Relaxed structures from a DFT study of these cases:
- rutile TiO2 with 1 Sn for Ti in 16 formula units; stress-free
- anatase TiO2 with 1 Sn for Ti in 16 formula units; stress-free
- α-PbO2-type TiO2 with 1 Sn for Ti in 16 formula units; stress-free
- brookite TiO2 with 1 Sn for Ti in 16 formula units; stress-free
- rutile SnO2; stress-free

They can include metastable forms, forms that only their symmetry keeps from distorting, and reference structures, such as a clean host or a free molecule. Many lattices were held, and may come from another functional. Learned potentials proposed many of the starting structures, and made any amorphous part.

A crystal, started in the rutile structure (SnTi15O32), relaxed in PBEsol with the lattice free:
{"group": "Cm", "cell": {"a": 13.015, "b": 11.827, "c": 9.213, "beta": 134.93}, "sites": [["O", "2a", 0.0261, 0, 0.4956], ["O", "2a", 0.0262, 0.5, 0.9986], ["O", "2a", 0.0291, 0.5, 0.5016], ["O", "2a", 0.0316, 0, 0.9982], ["O", "2a", 0.2177, 0.5, 0.9981], ["O", "2a", 0.2207, 0, 0.4954], ["O", "2a", 0.2235, 0, 0.9985], ["O", "2a", 0.2237, 0.5, 0.5014], ["O", "4b", 0.0269, 0.25, 0.4985], ["O", "4b", 0.0274, 0.249, 0.9986], ["O", "4b", 0.2223, 0.251, 0.9984], ["O", "4b", 0.2228, 0.25, 0.4984], ["O", "4b", 0.2742, 0.3679, 0.797], ["O", "4b", 0.2761, 0.3751, 0.3033], ["O", "4b", 0.2774, 0.1241, 0.8036], ["O", "4b", 0.2785, 0.1249, 0.3032], ["O", "4b", 0.471, 0.1249, 0.6932], ["O", "4b", 0.4721, 0.1241, 0.193], ["O", "4b", 0.4735, 0.3751, 0.6933], ["O", "4b", 0.4753, 0.368, 0.1995], ["Sn", "2a", 0.3745, 0.5, 0.998], ["Ti", "2a", 0.3745, 0, 0.9981], ["Ti", "2a", 0.3795, 0, 0.5043], ["Ti", "2a", 0.3795, 0.5, 0.5042], ["Ti", "4b", 0.1225, 0.1254, 0.4912], ["Ti", "4b", 0.1264, 0.3742, 0.0063], ["Ti", "4b", 0.1295, 0.3746, 0.5052], ["Ti", "4b", 0.1309, 0.1259, 0.0063], ["Ti", "4b", 0.3746, 0.242, 0.9982], ["Ti", "4b", 0.3792, 0.25, 0.5036]]}

A crystal, started in the rutile structure (SnTi15O32), relaxed in r2SCAN+rVV10 with the lattice free:
{"group": "Fmmm", "cell": {"a": 11.868, "b": 12.994, "c": 13.007}, "sites": [["O", "8h", 0, 0.1513, 0], ["O", "8h", 0, 0.1565, 0.5], ["O", "16k", 0.25, 0.098, 0.25], ["O", "16m", 0, 0.0975, 0.2515], ["O", "16n", 0.1242, 0, 0.0975], ["O", "16n", 0.1315, 0, 0.3995], ["O", "16o", 0.2492, 0.1524, 0.5], ["O", "32p", 0.1249, 0.2489, 0.1523], ["Sn", "4b", 0, 0, 0.5], ["Ti", "4a", 0, 0, 0], ["Ti", "8c", 0, 0.25, 0.25], ["Ti", "8f", 0.25, 0.25, 0.25], ["Ti", "8g", 0.2428, 0, 0], ["Ti", "16n", 0.1254, 0, 0.253], ["Ti", "16o", 0.1258, 0.2479, 0]]}

A crystal, started in the rutile structure (SnTi15O32), relaxed in LDA with the lattice free:
{"group": "Fmmm", "cell": {"a": 11.745, "b": 12.903, "c": 12.919}, "sites": [["O", "8h", 0, 0.151, 0], ["O", "8h", 0, 0.1568, 0.5], ["O", "16k", 0.25, 0.0982, 0.25], ["O", "16m", 0, 0.0976, 0.2516], ["O", "16n", 0.124, 0, 0.0977], ["O", "16n", 0.1322, 0, 0.3992], ["O", "16o", 0.2488, 0.1523, 0.5], ["O", "32p", 0.1249, 0.2487, 0.1522], ["Sn", "4b", 0, 0, 0.5], ["Ti", "4a", 0, 0, 0], ["Ti", "8c", 0, 0.25, 0.25], ["Ti", "8f", 0.25, 0.25, 0.25], ["Ti", "8g", 0.2429, 0, 0], ["Ti", "16n", 0.1254, 0, 0.2526], ["Ti", "16o", 0.1259, 0.2477, 0]]}

A crystal, started in the columbite structure (SnTi15O32), relaxed in PBEsol with the lattice free:
{"group": "C2", "cell": {"a": 9.105, "b": 11.036, "c": 9.798, "beta": 90.08}, "sites": [["O", "4c", 0.113, 0.9551, 0.6663], ["O", "4c", 0.1136, 0.0731, 0.9144], ["O", "4c", 0.1139, 0.9549, 0.1646], ["O", "4c", 0.1143, 0.4543, 0.165], ["O", "4c", 0.1144, 0.0724, 0.4161], ["O", "4c", 0.1144, 0.573, 0.9178], ["O", "4c", 0.1164, 0.576, 0.4108], ["O", "4c", 0.1189, 0.457, 0.6743], ["O", "4c", 0.1341, 0.7044, 0.6666], ["O", "4c", 0.1344, 0.2061, 0.6639], ["O", "4c", 0.1347, 0.8224, 0.9162], ["O", "4c", 0.1353, 0.8238, 0.4149], ["O", "4c", 0.1357, 0.3222, 0.9167], ["O", "4c", 0.1359, 0.2036, 0.1646], ["O", "4c", 0.1369, 0.7052, 0.1641], ["O", "4c", 0.1421, 0.3173, 0.4106], ["Sn", "2b", 0, 0.432, 0.5], ["Ti", "2a", 0, 0.4246, 0], ["Ti", "2a", 0, 0.9256, 0], ["Ti", "2b", 0, 0.9258, 0.5], ["Ti", "4c", 0.0004, 0.102, 0.7478], ["Ti", "4c", 0.0014, 0.6046, 0.7569], ["Ti", "4c", 0.2461, 0.1758, 0.0003], ["Ti", "4c", 0.2472, 0.851, 0.2486], ["Ti", "4c", 0.2487, 0.8523, 0.752], ["Ti", "4c", 0.2489, 0.1781, 0.4979]]}

A crystal, started in the columbite structure (SnTi15O32), loosely relaxed in r2SCAN+rVV10 with the lattice free:
{"group": "C2", "cell": {"a": 9.097, "b": 11.034, "c": 9.808, "beta": 90.09}, "sites": [["O", "4c", 0.1135, 0.9554, 0.666], ["O", "4c", 0.1141, 0.0727, 0.9143], ["O", "4c", 0.1143, 0.9553, 0.1645], ["O", "4c", 0.1147, 0.5727, 0.9174], ["O", "4c", 0.1147, 0.4547, 0.1649], ["O", "4c", 0.1148, 0.0721, 0.4158], ["O", "4c", 0.1166, 0.5752, 0.4113], ["O", "4c", 0.1189, 0.4571, 0.6734], ["O", "4c", 0.1336, 0.7048, 0.6664], ["O", "4c", 0.1341, 0.2064, 0.6638], ["O", "4c", 0.1344, 0.8221, 0.9159], ["O", "4c", 0.1351, 0.8235, 0.4147], ["O", "4c", 0.1354, 0.3219, 0.9163], ["O", "4c", 0.1356, 0.2041, 0.1644], ["O", "4c", 0.1364, 0.7055, 0.1641], ["O", "4c", 0.1414, 0.3173, 0.4106], ["Sn", "2b", 0, 0.4318, 0.5], ["Ti", "2a", 0, 0.4247, 0], ["Ti", "2a", 0, 0.9256, 0], ["Ti", "2b", 0, 0.9258, 0.5], ["Ti", "4c", 0.0003, 0.1021, 0.7481], ["Ti", "4c", 0.0012, 0.6044, 0.7563], ["Ti", "4c", 0.2465, 0.1757, 0.0003], ["Ti", "4c", 0.2475, 0.8513, 0.2486], ["Ti", "4c", 0.2487, 0.8523, 0.7518], ["Ti", "4c", 0.2489, 0.178, 0.498]]}

A crystal, started in the columbite structure (SnTi15O32), loosely relaxed in LDA with the lattice free:
{"group": "C2", "cell": {"a": 9.035, "b": 10.929, "c": 9.729, "beta": 90.09}, "sites": [["O", "4c", 0.1129, 0.9553, 0.6664], ["O", "4c", 0.1134, 0.0728, 0.9145], ["O", "4c", 0.1138, 0.9552, 0.1648], ["O", "4c", 0.1141, 0.4547, 0.1652], ["O", "4c", 0.1143, 0.072, 0.4163], ["O", "4c", 0.1144, 0.5726, 0.9181], ["O", "4c", 0.1163, 0.5759, 0.4106], ["O", "4c", 0.1188, 0.4574, 0.6745], ["O", "4c", 0.1343, 0.7048, 0.6666], ["O", "4c", 0.1344, 0.2065, 0.664], ["O", "4c", 0.1349, 0.8221, 0.9165], ["O", "4c", 0.1355, 0.8235, 0.4151], ["O", "4c", 0.1358, 0.322, 0.9166], ["O", "4c", 0.136, 0.204, 0.1648], ["O", "4c", 0.1369, 0.7054, 0.1641], ["O", "4c", 0.1419, 0.3171, 0.4106], ["Sn", "2b", 0, 0.432, 0.5], ["Ti", "2a", 0, 0.4253, 0], ["Ti", "2a", 0, 0.9265, 0], ["Ti", "2b", 0, 0.9265, 0.5], ["Ti", "4c", 0.0002, 0.1013, 0.7478], ["Ti", "4c", 0.0015, 0.604, 0.757], ["Ti", "4c", 0.2462, 0.1765, 0.0003], ["Ti", "4c", 0.2474, 0.8503, 0.2487], ["Ti", "4c", 0.2486, 0.8516, 0.7522], ["Ti", "4c", 0.2493, 0.1785, 0.4982]]}

A crystal, started in the brookite structure (32 O, 1 Sn and 15 Ti atoms), relaxed in PBEsol with the lattice free:
48
Lattice="0.0082 5.4499 5.1383 0.0073 5.4661 -5.1555 -9.2027 -0.013 -0.0008" pbc="T T T"
Ti -1.167 4.943 -4.433
O -9.098 6.249 -4.202
O -4.475 6.295 -3.542
Ti -5.77 5.004 -3.371
O -2.087 4.873 -2.76
O -2.453 7.592 -2.758
O -6.74 3.363 -2.512
O -7.065 6.055 -2.396
Ti -1.17 3.261 -1.883
Ti -3.386 5.992 -1.872
Ti -1.173 8.747 -1.874
O -4.66 4.667 -1.721
O -9.098 1.912 -1.645
O -9.101 7.377 -1.639
O -0.069 4.649 -0.964
O -4.485 7.37 -0.959
O -4.424 1.856 -0.929
Sn -5.818 3.295 -0.718
Ti -8.025 5.987 -0.732
Ti -5.775 8.687 -0.731
O -2.452 0.595 -0.178
O -2.08 3.327 -0.198
O -2.477 6.045 -0.191
O -2.103 8.781 -0.207
O -6.693 10.313 0.123
O -7.123 2.06 0.216
O -6.724 4.905 0.212
O -7.078 7.594 0.151
Ti -3.347 2.216 0.727
Ti -1.17 4.935 0.704
Ti -3.396 7.677 0.693
O -9.098 6.253 0.924
O -4.673 9.008 0.9
O -4.636 3.548 0.974
O -0.083 3.538 1.62
O -4.487 6.286 1.63
O -0.097 8.98 1.597
Ti -8.001 7.656 1.831
Ti -8.015 2.205 1.895
Ti -5.741 4.965 1.925
O -2.082 4.858 2.377
O -2.455 7.589 2.362
O -6.715 3.322 2.754
O -7.06 6.073 2.758
Ti -3.392 6.008 3.29
O -4.669 4.63 3.493
O -0.086 4.642 4.195
Ti -8.031 5.976 4.425

A crystal, started in the brookite structure (32 O, 1 Sn and 15 Ti atoms), loosely relaxed in r2SCAN+rVV10 with the lattice free:
48
Lattice="0.0072 5.4502 5.1413 0.006 5.4656 -5.1577 -9.1981 -0.0111 -0.0011" pbc="T T T"
Ti -1.169 4.943 -4.435
O -9.098 6.257 -4.208
O -4.479 6.299 -3.54
Ti -5.769 5 -3.37
O -2.093 4.867 -2.762
O -2.45 7.587 -2.762
O -6.74 3.368 -2.505
O -7.059 6.063 -2.397
Ti -1.17 3.26 -1.88
Ti -3.386 5.991 -1.872
Ti -1.174 8.743 -1.875
O -4.656 4.663 -1.715
O -9.096 1.91 -1.647
O -9.1 7.373 -1.644
O -0.067 4.644 -0.961
O -4.488 7.367 -0.956
O -4.429 1.857 -0.931
Sn -5.813 3.295 -0.72
Ti -8.021 5.988 -0.733
Ti -5.773 8.689 -0.733
O -2.447 0.602 -0.179
O -2.086 3.334 -0.197
O -2.472 6.053 -0.192
O -2.107 8.788 -0.207
O -6.696 10.31 0.128
O -7.11 2.062 0.213
O -6.724 4.897 0.208
O -7.072 7.59 0.152
Ti -3.351 2.217 0.726
Ti -1.171 4.937 0.707
Ti -3.395 7.676 0.696
O -9.097 6.261 0.922
O -4.668 9.013 0.9
O -4.635 3.553 0.969
O -0.079 3.543 1.624
O -4.49 6.291 1.633
O -0.093 8.987 1.603
Ti -7.996 7.66 1.831
Ti -8.011 2.205 1.889
Ti -5.742 4.964 1.918
O -2.088 4.852 2.377
O -2.451 7.583 2.364
O -6.714 3.33 2.755
O -7.054 6.08 2.759
Ti -3.392 6.007 3.294
O -4.666 4.629 3.494
O -0.082 4.637 4.2
Ti -8.026 5.976 4.426

A crystal, started in the brookite structure (32 O, 1 Sn and 15 Ti atoms), loosely relaxed in LDA with the lattice free:
48
Lattice="0.0075 5.4024 5.0996 0.0067 5.4182 -5.1164 -9.129 -0.012 -0.0007" pbc="T T T"
Ti -1.161 4.89 -4.398
O -9.024 6.196 -4.167
O -4.438 6.241 -3.517
Ti -5.724 4.952 -3.351
O -2.07 4.831 -2.735
O -2.433 7.526 -2.732
O -6.687 3.338 -2.499
O -7.008 6.004 -2.38
Ti -1.161 3.242 -1.867
Ti -3.361 5.948 -1.855
Ti -1.166 8.676 -1.858
O -4.622 4.627 -1.707
O -9.023 1.897 -1.629
O -9.029 7.313 -1.622
O -0.069 4.608 -0.958
O -4.449 7.306 -0.954
O -4.391 1.841 -0.923
Sn -5.772 3.269 -0.716
Ti -7.958 5.946 -0.727
Ti -5.728 8.622 -0.73
O -2.432 0.593 -0.174
O -2.065 3.299 -0.194
O -2.457 5.994 -0.184
O -2.088 8.707 -0.201
O -7.023 7.529 0.146
O -6.642 10.223 0.117
O -7.063 2.044 0.212
O -6.671 4.866 0.211
Ti -3.321 2.189 0.723
Ti -1.159 4.884 0.698
Ti -3.371 7.599 0.692
O -9.024 6.2 0.922
O -4.638 8.931 0.897
O -4.6 3.519 0.97
O -0.086 3.506 1.605
O -4.45 6.232 1.617
O -0.098 8.902 1.581
Ti -7.937 7.581 1.815
Ti -7.954 2.175 1.877
Ti -5.698 4.911 1.908
O -2.434 7.522 2.348
O -2.068 4.815 2.362
O -6.663 3.297 2.728
O -7.002 6.023 2.734
Ti -3.362 5.958 3.264
O -4.63 4.587 3.472
O -0.088 4.601 4.16
Ti -7.97 5.932 4.389
